Relaxed structures from a DFT study of an adlayer of SiF on Si-terminated TaSi2(10-12)

They can include metastable forms and reference structures, such as a clean host or a free molecule. Learned potentials proposed many of the starting structures, and made any amorphous part.

A slab (F15Si75Ta27), relaxed in rev-vdW-DF2 with the first 45 atoms held:
117
Lattice="14.3049 0 0 -4.6427 10.6756 0 0 0 25" pbc="T T F"
Si 10.787 1.638 6
Si 6.519 2.264 6.038
Si -0.298 5.197 6
Si 9.74 5.822 6.038
Si 2.923 8.755 6
Si -1.344 9.381 6.038
Si 13.721 0.529 6.488
Si 2.636 4.087 6.488
Si 5.857 7.646 6.488
Ta 8.317 0.564 6.88
Si 4.068 1.101 6.86
Ta 11.538 4.123 6.88
Si 7.289 4.66 6.86
Ta 0.454 7.681 6.88
Si 10.509 8.218 6.86
Ta 0.257 3.004 7.31
Ta 3.478 6.563 7.31
Ta 6.698 10.121 7.31
Ta 1.67 0.107 7.74
Ta 4.891 3.665 7.74
Ta 8.112 7.224 7.74
Si 9.069 3.049 7.759
Si -2.015 6.607 7.759
Si 1.205 10.166 7.759
Si 12.182 1.921 8.132
Si 1.098 5.48 8.132
Si 4.319 9.038 8.132
Si 6.761 2.045 8.581
Si 2.493 2.671 8.62
Si 9.981 5.604 8.581
Si 5.714 6.229 8.62
Si -1.103 9.162 8.581
Si 8.935 9.788 8.62
Si 9.695 0.936 9.069
Si -1.389 4.494 9.069
Si 1.831 8.053 9.069
Si 0.042 1.508 9.442
Si 3.263 5.067 9.442
Si 6.483 8.625 9.442
Ta 4.291 0.971 9.461
Ta 7.512 4.53 9.461
Ta 10.733 8.088 9.461
Ta 10.536 3.411 9.891
Ta -0.548 6.97 9.891
Ta 2.672 10.528 9.891
Si 5.065 3.449 10.334
Si 8.285 7.015 10.314
Si -2.814 10.568 10.328
Ta 11.947 0.514 10.358
Ta 0.865 4.08 10.377
Ta 4.089 7.628 10.379
Si 8.184 2.3 10.677
Si 11.4 5.862 10.71
Si 0.314 9.413 10.714
Si 2.768 2.446 11.123
Si 5.994 5.981 11.143
Si 9.227 9.562 11.145
Si 12.779 3.106 11.203
Si 1.671 6.642 11.182
Si 4.893 10.221 11.19
Si 5.675 1.317 11.608
Si -2.202 8.459 11.641
Si 8.865 4.909 11.669
Ta 3.509 4.96 11.968
Ta 6.717 8.547 11.995
Ta 0.29 1.417 12.054
Si 10.383 1.902 12.099
Si -0.727 5.49 12.086
Si 2.446 9.116 12.158
Ta 3.351 0.237 12.407
Ta 9.751 7.327 12.441
Ta 6.507 3.751 12.552
Ta 7.903 0.945 12.851
Ta 11.115 4.416 12.87
Ta 0 8.011 12.919
Si 12.296 0.266 13.001
Si 1.307 3.916 13.044
Si 4.582 7.313 13.032
Si 7.424 6.399 13.218
Si 3.978 2.698 13.318
Si -3.852 9.835 13.385
Si 8.851 3.235 13.584
Si 2.1 6.551 13.674
Si -2.234 6.888 13.749
Si 4.992 9.753 13.721
Si 12.916 2.66 13.764
Si 0.989 10.329 13.917
Si 1.933 1.686 14.071
Si 4.852 5.188 14.1
Si 8.275 8.824 14.054
Si 5.991 1.92 14.46
Si -1.764 9.397 14.467
Si 7.354 4.835 14.863
Si -1.638 4.822 14.964
Si 9.275 1.113 15.053
Si 11.615 1.264 15.103
Si 0.768 4.987 15.148
Si 10.216 7.015 15.14
Si 3.687 8.255 15.097
Si 9.808 4.723 15.245
Si 0.241 7.29 15.494
F 7.673 8.687 15.548
F 1.568 1.526 15.628
F 4.217 4.963 15.569
Si 1.618 9.134 15.877
F 6.163 2.187 16.041
F -1.488 9.784 16.014
F 4.494 7.615 16.342
F 1.315 4.156 16.41
F 6.826 4.876 16.383
F 10.085 7.974 16.427
F 12.238 0.654 16.453
F 8.717 0.803 16.531
F 12.342 4.511 16.524
F 9.86 3.81 16.586
F -0.895 7.222 16.666
F 1.782 9.814 17.322

A slab (F15Si75Ta27), relaxed in rev-vdW-DF2 with the first 45 atoms held:
117
Lattice="14.3049 0 0 -4.6427 10.6756 0 0 0 25" pbc="T T F"
Si 10.787 1.638 6
Si 6.519 2.264 6.038
Si -0.298 5.197 6
Si 9.74 5.822 6.038
Si 2.923 8.755 6
Si -1.344 9.381 6.038
Si 13.721 0.529 6.488
Si 2.636 4.087 6.488
Si 5.857 7.646 6.488
Ta 8.317 0.564 6.88
Si 4.068 1.101 6.86
Ta 11.538 4.123 6.88
Si 7.289 4.66 6.86
Ta 0.454 7.681 6.88
Si 10.509 8.218 6.86
Ta 0.257 3.004 7.31
Ta 3.478 6.563 7.31
Ta 6.698 10.121 7.31
Ta 1.67 0.107 7.74
Ta 4.891 3.665 7.74
Ta 8.112 7.224 7.74
Si 9.069 3.049 7.759
Si -2.015 6.607 7.759
Si 1.205 10.166 7.759
Si 12.182 1.921 8.132
Si 1.098 5.48 8.132
Si 4.319 9.038 8.132
Si 6.761 2.045 8.581
Si 2.493 2.671 8.62
Si 9.981 5.604 8.581
Si 5.714 6.229 8.62
Si -1.103 9.162 8.581
Si 8.935 9.788 8.62
Si 9.695 0.936 9.069
Si -1.389 4.494 9.069
Si 1.831 8.053 9.069
Si 0.042 1.508 9.442
Si 3.263 5.067 9.442
Si 6.483 8.625 9.442
Ta 4.291 0.971 9.461
Ta 7.512 4.53 9.461
Ta 10.733 8.088 9.461
Ta 10.536 3.411 9.891
Ta -0.548 6.97 9.891
Ta 2.672 10.528 9.891
Si 5.073 3.448 10.337
Si 8.275 7.009 10.306
Si -2.807 10.577 10.331
Ta 11.946 0.532 10.357
Ta 0.86 4.08 10.384
Ta 4.085 7.63 10.363
Si 8.184 2.296 10.671
Si 11.39 5.859 10.734
Si 0.325 9.417 10.703
Si 2.778 2.444 11.13
Si 5.975 5.98 11.114
Si 9.224 9.595 11.146
Si 12.773 3.114 11.234
Si 1.677 6.622 11.168
Si 4.901 10.221 11.174
Si 5.66 1.315 11.614
Si -2.177 8.443 11.622
Si 8.901 4.868 11.65
Ta 0.309 1.435 12.038
Ta 3.537 4.959 11.979
Ta 6.737 8.583 12.016
Si 10.34 1.91 12.084
Si -0.737 5.519 12.114
Si 2.444 9.096 12.133
Ta 3.343 0.21 12.431
Ta 9.729 7.344 12.401
Ta 6.524 3.767 12.55
Ta 7.892 0.902 12.808
Ta 0.03 8.02 12.891
Si 12.342 0.339 13.009
Ta 11.078 4.392 12.999
Si 4.575 7.321 13.013
Si 1.344 3.915 13.052
Si 7.344 6.42 13.17
Si 3.998 2.691 13.335
Si -3.86 9.854 13.401
Si 8.794 3.16 13.676
Si 2.13 6.587 13.658
Si 4.995 9.71 13.71
Si 13.053 2.695 13.808
Si -2.321 7.061 13.8
Si 0.998 10.319 13.904
Si 1.946 1.701 14.077
Si 4.923 5.224 14.112
Si 8.394 8.866 14.072
Si 6.007 1.895 14.451
Si -1.806 9.337 14.501
Si 9.537 6.052 14.594
Si 7.433 4.827 14.88
Si -1.543 5.015 14.933
Si 9.217 1.029 14.999
Si 0.846 5.017 15.135
Si 3.716 8.258 15.119
Si 11.691 1.283 15.211
Si 10.491 3.353 15.302
Si 0.302 7.33 15.473
F 1.56 1.535 15.632
F 4.299 4.979 15.583
F 7.901 8.635 15.591
Si 1.66 9.175 15.885
F 6.213 2.181 16.026
F -1.493 9.752 16.034
F 9.925 6.585 16.075
F 1.335 4.187 16.422
F 6.965 4.848 16.412
F 4.521 7.605 16.358
F 8.744 0.782 16.52
F -1.955 4.64 16.478
F 12.184 0.558 16.555
F 9.883 3.728 16.742
F -0.813 7.224 16.666
F 1.815 9.858 17.33

A slab (F15Si75Ta27), relaxed in rev-vdW-DF2 with the first 45 atoms held:
117
Lattice="14.3049 0 0 -4.6427 10.6756 0 0 0 25" pbc="T T F"
Si 10.787 1.638 6
Si 6.519 2.264 6.038
Si -0.298 5.197 6
Si 9.74 5.822 6.038
Si 2.923 8.755 6
Si -1.344 9.381 6.038
Si 13.721 0.529 6.488
Si 2.636 4.087 6.488
Si 5.857 7.646 6.488
Ta 8.317 0.564 6.88
Si 4.068 1.101 6.86
Ta 11.538 4.123 6.88
Si 7.289 4.66 6.86
Ta 0.454 7.681 6.88
Si 10.509 8.218 6.86
Ta 0.257 3.004 7.31
Ta 3.478 6.563 7.31
Ta 6.698 10.121 7.31
Ta 1.67 0.107 7.74
Ta 4.891 3.665 7.74
Ta 8.112 7.224 7.74
Si 9.069 3.049 7.759
Si -2.015 6.607 7.759
Si 1.205 10.166 7.759
Si 12.182 1.921 8.132
Si 1.098 5.48 8.132
Si 4.319 9.038 8.132
Si 6.761 2.045 8.581
Si 2.493 2.671 8.62
Si 9.981 5.604 8.581
Si 5.714 6.229 8.62
Si -1.103 9.162 8.581
Si 8.935 9.788 8.62
Si 9.695 0.936 9.069
Si -1.389 4.494 9.069
Si 1.831 8.053 9.069
Si 0.042 1.508 9.442
Si 3.263 5.067 9.442
Si 6.483 8.625 9.442
Ta 4.291 0.971 9.461
Ta 7.512 4.53 9.461
Ta 10.733 8.088 9.461
Ta 10.536 3.411 9.891
Ta -0.548 6.97 9.891
Ta 2.672 10.528 9.891
Si 5.044 3.438 10.319
Ta 0.853 4.072 10.336
Si 8.281 7.013 10.331
Si -2.806 10.572 10.313
Ta 11.949 0.518 10.382
Ta 4.073 7.636 10.375
Si 8.197 2.299 10.685
Si 11.388 5.872 10.679
Si 0.323 9.417 10.7
Si 5.997 6.012 11.139
Si 9.165 9.543 11.144
Si 2.755 2.476 11.17
Si 12.751 3.075 11.172
Si 1.705 6.585 11.218
Si 4.907 10.227 11.197
Si 5.699 1.312 11.594
Si 8.901 4.88 11.605
Si -2.181 8.436 11.614
Ta 0.281 1.386 11.988
Ta 6.699 8.535 12.027
Ta 3.603 4.949 12.103
Si -0.757 5.508 12.072
Si 10.321 1.971 12.179
Si 2.437 9.077 12.15
Ta 3.338 0.222 12.433
Ta 6.55 3.763 12.384
Ta 9.714 7.316 12.516
Ta 7.897 0.922 12.829
Ta 11.132 4.55 12.848
Ta 0.011 7.985 12.87
Si 0.812 3.759 12.979
Si 4.502 7.397 13.024
Si 12.282 0.359 13.063
Si -3.728 9.934 13.178
Si 7.319 6.278 13.322
Si 4.131 2.606 13.389
Si -2.276 6.91 13.709
Si 13.011 2.919 13.751
Si 8.847 3.224 13.814
Si 2.007 6.456 13.769
Si 4.902 9.732 13.787
Si 1.033 10.438 13.849
Si 1.897 1.615 14.069
Si 5.397 5.286 14.11
Si 8.079 8.882 14.123
Si 2.551 4.108 14.43
Si 6.19 2.154 14.455
Si 9.297 5.453 14.485
Si -1.478 9.4 14.512
Si 10.533 8.357 14.864
Si 0.014 6.465 15.039
Si -1.817 4.938 15.061
Si 3.3 7.876 15.118
Si 11.888 1.476 15.165
F 1.443 1.351 15.601
F 7.532 8.684 15.63
F 5.162 4.96 15.67
Si 9.659 2.109 15.763
Si 2.111 9.786 15.855
F 6.424 2.357 16.045
F 2.525 4.2 16.036
Si 4.305 10.601 16.009
F 9.414 5.77 16.062
F -1.242 9.709 16.079
F 12.669 0.771 16.386
F 4.086 7.233 16.369
F 10.223 8.424 16.433
F 0.259 6.987 16.548
F 12.079 4.594 16.58
F 9.617 2.985 17.114
F 1.386 9.55 17.267
F 5.03 9.943 17.297

A slab (F18Si78Ta27), relaxed in rev-vdW-DF2 with the first 45 atoms held:
123
Lattice="14.3049 0 0 -4.6427 10.6756 0 0 0 25" pbc="T T F"
Si 10.787 1.638 6
Si 6.519 2.264 6.038
Si -0.298 5.197 6
Si 9.74 5.822 6.038
Si 2.923 8.755 6
Si -1.344 9.381 6.038
Si 13.721 0.529 6.488
Si 2.636 4.087 6.488
Si 5.857 7.646 6.488
Ta 8.317 0.564 6.88
Si 4.068 1.101 6.86
Ta 11.538 4.123 6.88
Si 7.289 4.66 6.86
Ta 0.454 7.681 6.88
Si 10.509 8.218 6.86
Ta 0.257 3.004 7.31
Ta 3.478 6.563 7.31
Ta 6.698 10.121 7.31
Ta 1.67 0.107 7.74
Ta 4.891 3.665 7.74
Ta 8.112 7.224 7.74
Si 9.069 3.049 7.759
Si -2.015 6.607 7.759
Si 1.205 10.166 7.759
Si 12.182 1.921 8.132
Si 1.098 5.48 8.132
Si 4.319 9.038 8.132
Si 6.761 2.045 8.581
Si 2.493 2.671 8.62
Si 9.981 5.604 8.581
Si 5.714 6.229 8.62
Si -1.103 9.162 8.581
Si 8.935 9.788 8.62
Si 9.695 0.936 9.069
Si -1.389 4.494 9.069
Si 1.831 8.053 9.069
Si 0.042 1.508 9.442
Si 3.263 5.067 9.442
Si 6.483 8.625 9.442
Ta 4.291 0.971 9.461
Ta 7.512 4.53 9.461
Ta 10.733 8.088 9.461
Ta 10.536 3.411 9.891
Ta -0.548 6.97 9.891
Ta 2.672 10.528 9.891
Ta 11.94 0.516 10.307
Si 8.24 7.008 10.307
Ta 4.087 7.629 10.312
Si -2.808 10.578 10.335
Si 5.046 3.434 10.37
Ta 0.842 4.062 10.355
Si 8.2 2.307 10.707
Si 11.391 5.859 10.71
Si 0.306 9.435 10.761
Si 2.758 2.428 11.133
Si 12.774 3.091 11.232
Si 5.907 5.954 11.18
Si 1.682 6.626 11.179
Si 9.224 9.622 11.15
Si 4.896 10.214 11.189
Si 5.741 1.284 11.509
Si 8.923 4.857 11.651
Si -2.105 8.425 11.675
Ta 3.43 4.901 12.015
Si 2.493 8.992 11.983
Ta 0.267 1.408 12.076
Si 10.355 1.939 12.132
Si -0.788 5.544 12.115
Ta 6.666 8.537 12.162
Ta 9.725 7.357 12.345
Ta 3.378 0.214 12.432
Ta 6.607 3.741 12.505
Si 12.19 0.332 12.9
Ta 7.922 0.92 12.915
Si 4.128 7.327 12.885
Ta 0.106 7.992 12.948
Si 1.023 3.928 12.998
Ta 11.136 4.519 12.971
Si 7.389 6.313 13.157
Si -3.539 9.733 13.284
Si 2.893 2.493 13.61
Si -2.307 6.922 13.725
Si 12.826 2.542 13.796
Si 2.077 6.27 13.757
Si 5.479 1.58 13.854
Si 8.956 3.231 13.869
Si 5.45 10.426 13.908
Si 8.572 8.943 13.982
Si 4.664 4.088 14.089
Si 1.951 9.594 14.15
Si 9.471 5.918 14.474
Si 5.449 8.109 14.636
Si 0.61 0.816 14.703
Si 7.337 4.658 14.808
Si -0.868 10.051 14.99
Si -0.08 4.533 15.101
Si 0.164 6.9 15.325
Si 8.56 1.522 15.498
F 5.362 1.754 15.5
Si 11.859 4.402 15.511
F 4.447 4.569 15.618
Si -2.309 8.355 15.626
F 8.244 8.858 15.557
Si 2.656 1.33 15.696
Si 3.417 8.649 15.726
F 6.194 7.229 15.78
F 13.826 0.531 15.924
F 9.468 6.421 16.006
Si 10.615 0.581 16.104
Si 2.276 6.683 16.148
F 0.431 9.944 16.066
Si 12.241 2.244 16.195
F 0.833 3.769 16.22
F 6.986 4.681 16.361
F -1.099 7.441 16.606
F 7.591 1.928 16.715
F 11.605 5.38 16.788
F -3.376 8.563 16.796
F 3.484 9.665 16.996
F 2.7 1.938 17.177
F 6.132 10.18 17.292
F 2.649 5.727 17.376
F 13.028 2.262 17.601

A slab (F18Si78Ta27), relaxed in rev-vdW-DF2 with the first 45 atoms held:
123
Lattice="14.3049 0 0 -4.6427 10.6756 0 0 0 25" pbc="T T F"
Si 10.787 1.638 6
Si 6.519 2.264 6.038
Si -0.298 5.197 6
Si 9.74 5.822 6.038
Si 2.923 8.755 6
Si -1.344 9.381 6.038
Si 13.721 0.529 6.488
Si 2.636 4.087 6.488
Si 5.857 7.646 6.488
Ta 8.317 0.564 6.88
Si 4.068 1.101 6.86
Ta 11.538 4.123 6.88
Si 7.289 4.66 6.86
Ta 0.454 7.681 6.88
Si 10.509 8.218 6.86
Ta 0.257 3.004 7.31
Ta 3.478 6.563 7.31
Ta 6.698 10.121 7.31
Ta 1.67 0.107 7.74
Ta 4.891 3.665 7.74
Ta 8.112 7.224 7.74
Si 9.069 3.049 7.759
Si -2.015 6.607 7.759
Si 1.205 10.166 7.759
Si 12.182 1.921 8.132
Si 1.098 5.48 8.132
Si 4.319 9.038 8.132
Si 6.761 2.045 8.581
Si 2.493 2.671 8.62
Si 9.981 5.604 8.581
Si 5.714 6.229 8.62
Si -1.103 9.162 8.581
Si 8.935 9.788 8.62
Si 9.695 0.936 9.069
Si -1.389 4.494 9.069
Si 1.831 8.053 9.069
Si 0.042 1.508 9.442
Si 3.263 5.067 9.442
Si 6.483 8.625 9.442
Ta 4.291 0.971 9.461
Ta 7.512 4.53 9.461
Ta 10.733 8.088 9.461
Ta 10.536 3.411 9.891
Ta -0.548 6.97 9.891
Ta 2.672 10.528 9.891
Ta 11.943 0.518 10.309
Si 8.249 7.005 10.304
Ta 4.086 7.62 10.337
Si -2.803 10.575 10.34
Si 5.063 3.448 10.37
Ta 0.84 4.064 10.357
Si 8.197 2.304 10.695
Si 11.395 5.858 10.76
Si 0.293 9.435 10.764
Si 2.759 2.429 11.135
Si 9.196 9.573 11.11
Si 12.757 3.115 11.237
Si 5.942 5.968 11.161
Si 1.662 6.625 11.17
Si 4.905 10.205 11.185
Si 5.744 1.281 11.539
Si 8.962 4.852 11.685
Si -2.134 8.459 11.658
Si 2.468 8.978 11.941
Ta 0.218 1.369 11.992
Ta 3.452 4.932 12.005
Si 10.366 1.926 12.103
Ta 6.673 8.534 12.129
Si -0.776 5.542 12.171
Ta 9.731 7.359 12.364
Ta 3.398 0.26 12.504
Ta 6.634 3.782 12.509
Si 12.189 0.34 12.905
Ta 7.933 0.922 12.932
Si 4.095 7.297 12.938
Si 1.164 3.878 12.964
Ta 0.101 8 12.973
Ta 11.178 4.499 13.135
Si 7.379 6.333 13.135
Si -3.656 9.783 13.27
Si 3.439 2.704 13.493
Si 8.941 3.163 13.745
Si 1.947 6.226 13.766
Si -2.303 7.151 13.82
Si 5.436 10.33 13.834
Si 12.875 2.462 13.893
Si 5.565 1.516 13.975
Si 8.529 8.984 13.961
Si 1.609 1.458 14.092
Si 4.788 4.459 14.129
Si 2.117 9.519 14.141
Si 9.465 6.077 14.565
Si 5.376 8.067 14.709
Si 7.472 4.725 14.849
Si -0.511 9.823 14.797
Si 0.026 3.991 15.034
Si -2.637 9.115 15.339
Si -1.798 5.364 15.362
Si 8.633 1.363 15.486
Si 10.574 3.407 15.544
Si -0.107 7.175 15.525
F 5.402 1.883 15.563
F 4.492 4.957 15.634
F 8.249 9.125 15.554
F 1.328 1.204 15.668
F 6.331 7.31 15.783
Si 3.336 8.479 15.848
F 9.704 6.703 16.037
Si 10.591 0.219 16.142
Si 12.223 1.838 16.118
Si 2.061 6.548 16.123
F 0.374 10.145 16.146
F 1.023 3.764 16.283
F 6.979 4.674 16.363
F 7.724 1.938 16.68
F -3.473 9.155 16.697
F 9.764 4.072 16.782
F -2.254 5.381 16.921
F -0.86 7.787 16.861
F 3.311 9.475 17.131
F 5.989 9.77 17.29
F 13.238 1.971 17.357
F 2.476 5.696 17.414

A slab (F18Si78Ta27), relaxed in rev-vdW-DF2 with the first 45 atoms held:
123
Lattice="14.3049 0 0 -4.6427 10.6756 0 0 0 25" pbc="T T F"
Si 10.787 1.638 6
Si 6.519 2.264 6.038
Si -0.298 5.197 6
Si 9.74 5.822 6.038
Si 2.923 8.755 6
Si -1.344 9.381 6.038
Si 13.721 0.529 6.488
Si 2.636 4.087 6.488
Si 5.857 7.646 6.488
Ta 8.317 0.564 6.88
Si 4.068 1.101 6.86
Ta 11.538 4.123 6.88
Si 7.289 4.66 6.86
Ta 0.454 7.681 6.88
Si 10.509 8.218 6.86
Ta 0.257 3.004 7.31
Ta 3.478 6.563 7.31
Ta 6.698 10.121 7.31
Ta 1.67 0.107 7.74
Ta 4.891 3.665 7.74
Ta 8.112 7.224 7.74
Si 9.069 3.049 7.759
Si -2.015 6.607 7.759
Si 1.205 10.166 7.759
Si 12.182 1.921 8.132
Si 1.098 5.48 8.132
Si 4.319 9.038 8.132
Si 6.761 2.045 8.581
Si 2.493 2.671 8.62
Si 9.981 5.604 8.581
Si 5.714 6.229 8.62
Si -1.103 9.162 8.581
Si 8.935 9.788 8.62
Si 9.695 0.936 9.069
Si -1.389 4.494 9.069
Si 1.831 8.053 9.069
Si 0.042 1.508 9.442
Si 3.263 5.067 9.442
Si 6.483 8.625 9.442
Ta 4.291 0.971 9.461
Ta 7.512 4.53 9.461
Ta 10.733 8.088 9.461
Ta 10.536 3.411 9.891
Ta -0.548 6.97 9.891
Ta 2.672 10.528 9.891
Ta 11.951 0.523 10.311
Ta 0.837 4.062 10.324
Si 8.246 7.01 10.301
Ta 4.089 7.623 10.324
Si -2.8 10.579 10.345
Si 5.057 3.439 10.375
Si 8.195 2.304 10.695
Si 11.384 5.857 10.737
Si 0.293 9.44 10.77
Si 2.738 2.427 11.131
Si 9.22 9.599 11.129
Si 12.769 3.113 11.213
Si 5.923 5.958 11.17
Si 1.677 6.618 11.164
Si 4.905 10.206 11.183
Si 5.733 1.282 11.544
Si 8.943 4.863 11.683
Si -2.135 8.451 11.675
Si 2.475 8.967 11.94
Ta 3.446 4.902 12.005
Ta 0.261 1.413 12.057
Si 10.369 1.935 12.103
Si -0.779 5.551 12.14
Ta 6.682 8.543 12.141
Ta 9.722 7.355 12.35
Ta 3.395 0.235 12.49
Ta 6.621 3.772 12.52
Si 12.199 0.318 12.888
Ta 7.944 0.928 12.925
Si 1.067 3.993 12.94
Si 4.107 7.281 12.91
Ta 0.12 7.976 12.956
Ta 11.17 4.51 13.103
Si 7.37 6.329 13.137
Si -3.631 9.806 13.302
Si 3.164 2.601 13.514
Si 8.925 3.171 13.745
Si 12.77 2.47 13.794
Si 2.001 6.219 13.784
Si -2.297 7.072 13.775
Si 5.43 10.315 13.83
Si 5.469 1.535 13.931
Si 8.57 8.985 13.977
Si 4.732 4.204 14.126
Si 2.104 9.56 14.121
Si 1.238 1.702 14.525
Si 9.483 6.063 14.558
Si 5.397 8.042 14.676
Si 7.447 4.731 14.839
Si -0.484 9.779 14.788
Si -1.562 5.088 15.227
Si 0.382 3.714 15.3
Si -2.593 9.027 15.337
Si 8.63 1.366 15.476
F 5.353 1.827 15.542
Si 10.529 3.465 15.536
Si -0.069 7.043 15.485
F 4.453 4.725 15.628
F 8.256 9.104 15.565
F 1.492 0.754 15.849
F 6.306 7.281 15.786
Si 3.354 8.521 15.785
F 9.72 6.657 16.039
Si 10.608 0.228 16.114
Si 12.195 1.894 16.06
Si 2.123 6.588 16.145
F 0.384 10.085 16.153
F 6.964 4.675 16.355
F 7.7 1.922 16.662
F 1.097 4.067 16.71
F -3.411 8.947 16.702
F 9.74 4.089 16.801
F -2.136 5.137 16.766
F -0.915 7.625 16.779
F 3.369 9.53 17.062
F 13.253 2.015 17.274
F 6.035 9.797 17.275
F 2.684 5.884 17.469

A slab (F19Si79Ta27), relaxed in rev-vdW-DF2 with the first 45 atoms held:
125
Lattice="14.3049 0 0 -4.6427 10.6756 0 0 0 25" pbc="T T F"
Si 10.787 1.638 6
Si 6.519 2.264 6.038
Si -0.298 5.197 6
Si 9.74 5.822 6.038
Si 2.923 8.755 6
Si -1.344 9.381 6.038
Si 13.721 0.529 6.488
Si 2.636 4.087 6.488
Si 5.857 7.646 6.488
Ta 8.317 0.564 6.88
Si 4.068 1.101 6.86
Ta 11.538 4.123 6.88
Si 7.289 4.66 6.86
Ta 0.454 7.681 6.88
Si 10.509 8.218 6.86
Ta 0.257 3.004 7.31
Ta 3.478 6.563 7.31
Ta 6.698 10.121 7.31
Ta 1.67 0.107 7.74
Ta 4.891 3.665 7.74
Ta 8.112 7.224 7.74
Si 9.069 3.049 7.759
Si -2.015 6.607 7.759
Si 1.205 10.166 7.759
Si 12.182 1.921 8.132
Si 1.098 5.48 8.132
Si 4.319 9.038 8.132
Si 6.761 2.045 8.581
Si 2.493 2.671 8.62
Si 9.981 5.604 8.581
Si 5.714 6.229 8.62
Si -1.103 9.162 8.581
Si 8.935 9.788 8.62
Si 9.695 0.936 9.069
Si -1.389 4.494 9.069
Si 1.831 8.053 9.069
Si 0.042 1.508 9.442
Si 3.263 5.067 9.442
Si 6.483 8.625 9.442
Ta 4.291 0.971 9.461
Ta 7.512 4.53 9.461
Ta 10.733 8.088 9.461
Ta 10.536 3.411 9.891
Ta -0.548 6.97 9.891
Ta 2.672 10.528 9.891
Ta 11.956 0.516 10.317
Ta 0.835 4.059 10.335
Si 8.248 7.015 10.306
Ta 4.083 7.63 10.344
Si -2.795 10.574 10.339
Si 5.059 3.439 10.372
Si 8.195 2.312 10.678
Si 11.377 5.853 10.739
Si 0.287 9.446 10.762
Si 2.76 2.422 11.118
Si 9.23 9.602 11.136
Si 12.763 3.102 11.212
Si 5.925 5.962 11.167
Si 1.678 6.615 11.163
Si 4.907 10.206 11.191
Si 5.732 1.263 11.559
Si 8.941 4.875 11.678
Si -2.158 8.452 11.699
Ta 0.272 1.427 11.994
Ta 3.437 4.896 12.025
Si 2.458 8.975 11.966
Si 10.374 1.929 12.086
Si -0.799 5.541 12.13
Ta 6.703 8.55 12.117
Ta 9.725 7.361 12.368
Ta 3.357 0.219 12.543
Ta 6.598 3.768 12.517
Si 12.241 0.3 12.931
Ta 7.986 0.966 12.889
Si 4.134 7.27 12.932
Ta 0.095 7.959 12.923
Si 1.025 4.005 12.978
Ta 11.175 4.498 13.106
Si 7.353 6.337 13.147
Si -3.647 9.88 13.276
Si 3.119 2.608 13.491
Si 8.919 3.214 13.717
Si 12.757 2.482 13.77
Si 2.028 6.245 13.794
Si -2.337 7.075 13.835
Si 5.465 10.35 13.836
Si 5.511 1.499 13.946
Si 8.589 8.957 14.004
Si 4.709 4.168 14.148
Si 2.225 9.683 14.152
Si 1.112 1.646 14.434
Si 9.447 5.968 14.516
Si 5.311 8.101 14.734
Si -0.106 9.804 14.675
Si 7.381 4.713 14.819
Si 0.281 3.665 15.319
Si -1.627 5.058 15.317
Si -0.016 6.907 15.272
Si 2.405 0.038 15.47
Si 8.679 1.404 15.454
Si 10.584 3.259 15.491
F 5.377 1.761 15.564
F 4.427 4.692 15.65
F 8.252 8.888 15.581
F 6.213 7.244 15.772
Si -2.582 8.445 15.898
Si 3.312 8.596 15.897
F 9.627 6.461 16.04
Si 10.608 0.24 16.172
F 13.742 0.662 16.206
Si 12.432 1.664 16.174
Si 2.096 6.646 16.178
F 0.364 9.844 16.261
F 6.978 4.674 16.358
F 7.734 1.97 16.626
F 1.181 4.024 16.618
F -1.229 7.804 16.716
F 2.846 0.797 16.835
F 9.88 3.932 16.788
F -2.176 5.317 16.83
F -3.625 8.423 17.101
F 3.262 9.556 17.2
F 5.928 9.731 17.269
F 12.756 2.493 17.527
F 2.557 5.946 17.539
